Relaxed crystal structures

Sr3V2O8 (R-3m), relaxed in r2SCAN+rVV10:
{"group": "R-3m", "cell": {"a": 5.573, "c": 20.096}, "sites": [["Sr", "3a", 0, 0, 0], ["Sr", "6c", 0, 0, 0.2021], ["V", "6c", 0, 0, 0.4061], ["O", "6c", 0, 0, 0.3218], ["O", "18h", 0.1666, 0.8334, 0.565]]}

Sr3(PO4)2 (R-3m), relaxed in r2SCAN+rVV10:
{"group": "R-3m", "cell": {"a": 5.361, "c": 19.751}, "sites": [["Sr", "3a", 0, 0, 0], ["Sr", "6c", 0, 0, 0.2063], ["P", "6c", 0, 0, 0.4068], ["O", "6c", 0, 0, 0.3293], ["O", "18h", 0.1566, 0.8434, 0.5666]]}

SrTeO4 (P21/c), no spin, relaxed in r2SCAN+rVV10:
{"group": "P2_1/n", "cell": {"a": 13.104, "b": 5, "c": 5.565, "beta": 90.98}, "sites": [["Sr", "4e", 0.1663, 0.2354, 0.0041], ["Te", "4e", 0.43, 0.2498, 0.004], ["O", "4e", 0.4615, 0.5723, 0.1915], ["O", "4e", 0.4544, 0.9263, 0.8149], ["O", "4e", 0.3362, 0.1347, 0.2261], ["O", "4e", 0.3297, 0.3699, 0.7943]]}
